Relaxed structures: C2/m Ta2Te3(20-1) on P63/mmc Ru(0001)

2 cells of Ta2Te3(20-1) on 12 of Ru(0001), with [010] along [5-4-10]; the film is strained by +3.9% and +0.8% in the plane and −1.8% along its normal. The learned potential PET-MAD placed the film on the substrate, for up to three pairs of terminations. DFT then relaxed up to 6 Å on each side of the interface, with the rest of the substrate held and the rest of the film rigid, and the same atoms of each slab alone.

The interface (72 Ru, 16 Ta and 24 Te atoms), relaxed in r2SCAN+rVV10:
112
Lattice="-1.3496 7.0126 0 -10.7966 0 0 0 0 38.4" pbc="T T F"
Ru -10.796 1.557 6.942
Ru -8.097 1.557 6.942
Ru -5.397 1.557 6.942
Ru -2.698 1.557 6.942
Ru -9.446 3.895 6.942
Ru -6.747 3.895 6.942
Ru -4.048 3.895 6.942
Ru -1.349 3.895 6.942
Ru -10.796 6.232 6.942
Ru -8.097 6.232 6.942
Ru -5.397 6.232 6.942
Ru -2.698 6.232 6.942
Ru -9.447 0.779 8.994
Ru -6.748 0.779 8.994
Ru -4.049 0.779 8.994
Ru -1.349 0.779 8.994
Ru -10.796 3.117 8.994
Ru -8.097 3.117 8.994
Ru -5.398 3.117 8.994
Ru -2.699 3.117 8.994
Ru -9.447 5.455 8.994
Ru -6.748 5.455 8.994
Ru -4.049 5.455 8.994
Ru -1.349 5.455 8.994
Ru -10.797 1.557 11.146
Ru -8.098 1.557 11.146
Ru -5.399 1.557 11.146
Ru -2.7 1.557 11.146
Ru -9.448 3.895 11.146
Ru -6.749 3.895 11.146
Ru -4.049 3.895 11.146
Ru -1.35 3.895 11.146
Ru -10.797 6.232 11.146
Ru -8.098 6.232 11.146
Ru -5.399 6.232 11.146
Ru -2.7 6.232 11.146
Ru -9.46 0.775 13.267
Ru -6.742 0.778 13.271
Ru -4.05 0.782 13.278
Ru -1.362 0.783 13.283
Ru -10.805 3.13 13.274
Ru -8.094 3.126 13.278
Ru -5.396 3.122 13.283
Ru -2.706 3.124 13.276
Ru -9.444 5.465 13.279
Ru -6.75 5.464 13.276
Ru -4.051 5.463 13.28
Ru -1.362 5.461 13.28
Ru -8.088 1.546 15.371
Ru -10.824 1.578 15.381
Ru -5.4 1.554 15.413
Ru -2.722 1.569 15.432
Ru -9.456 3.901 15.409
Ru -6.729 3.911 15.399
Ru -4.046 3.913 15.445
Ru -1.366 3.896 15.418
Ru -10.81 6.207 15.408
Ru -8.091 6.238 15.426
Ru -2.711 6.241 15.434
Ru -5.394 6.234 15.456
Ru -9.476 0.788 17.344
Ru -6.768 0.809 17.425
Ru -10.794 3.122 17.439
Ru -8.078 3.108 17.38
Ru -4.066 0.778 17.462
Ru -1.373 0.824 17.484
Ru -5.392 3.107 17.489
Ru -2.708 3.118 17.461
Ru -1.379 5.433 17.485
Ru -9.461 5.457 17.485
Ru -6.725 5.472 17.488
Ru -4.06 5.49 17.486
Te -8.489 0.224 19.646
Te -9.224 3.666 19.638
Te -1.994 4.917 20.118
Te -5.876 6.077 20.09
Te -1.374 1.341 20.156
Te -5.208 2.611 20.154
Ta -8.448 5.638 21.431
Ta -7.752 2.144 21.469
Ta -10.909 3.41 21.762
Ta -11.556 6.936 21.784
Ta -3.053 2.932 21.951
Ta -3.738 6.386 21.953
Ta -5.303 0.735 22.269
Ta -5.97 4.266 22.297
Te -7.979 0.28 23.502
Te -8.696 3.796 23.494
Te -1.101 1.436 23.566
Te -1.754 4.953 23.564
Te -4.699 2.671 24.216
Te -5.373 6.177 24.216
Te -9.29 1.828 26.609
Te -9.965 5.334 26.609
Te -2.175 3.026 27.297
Te -2.85 6.532 27.297
Te -5.342 0.698 27.455
Te -6.017 4.204 27.455
Ta -7.97 0.257 28.496
Ta -8.645 3.763 28.496
Ta -10.956 1.575 28.833
Ta -11.631 5.081 28.833
Ta -3.111 1.046 29.163
Ta -3.786 4.552 29.163
Ta -6.097 2.37 29.557
Ta -6.772 5.876 29.557
Te -8.745 1.934 30.596
Te -9.42 5.44 30.596
Te -1.775 3.105 30.703
Te -2.45 6.612 30.703
Te -4.738 0.808 31.431
Te -5.413 4.315 31.431

The strained slab of C2/m Ta2Te3(20-1) alone (16 Ta and 24 Te atoms), relaxed in r2SCAN+rVV10:
40
Lattice="-1.3496 7.0126 0 -10.7966 0 0 0 0 25.6" pbc="T T F"
Te -8.577 0.228 6.838
Te -9.251 3.735 6.838
Te -2.051 4.948 7.546
Te -1.491 1.419 7.553
Te -5.235 2.605 7.608
Te -5.915 6.111 7.602
Ta -7.921 2.163 8.728
Ta -8.574 5.673 8.728
Ta -10.222 0.044 9.086
Ta -10.872 3.409 9.084
Ta -3.104 3.021 9.396
Ta -3.757 6.4 9.392
Ta -5.383 0.761 9.689
Ta -6.045 4.275 9.693
Te -8.03 0.327 10.81
Te -8.711 3.833 10.81
Te -1.133 1.49 10.928
Te -1.693 5.019 10.916
Te -4.752 2.698 11.603
Te -5.427 6.204 11.603
Te -9.343 1.855 13.997
Te -10.018 5.361 13.997
Te -2.229 3.053 14.684
Te -2.903 6.559 14.684
Te -5.396 0.725 14.843
Te -6.071 4.231 14.843
Ta -8.023 0.284 15.884
Ta -8.698 3.79 15.884
Ta -11.009 1.602 16.22
Ta -11.684 5.108 16.22
Ta -3.165 1.073 16.551
Ta -3.84 4.58 16.551
Ta -6.151 2.397 16.944
Ta -6.825 5.903 16.944
Te -8.798 1.961 17.984
Te -9.473 5.467 17.984
Te -1.828 3.132 18.09
Te -2.503 6.639 18.09
Te -4.791 0.835 18.818
Te -5.466 4.342 18.818
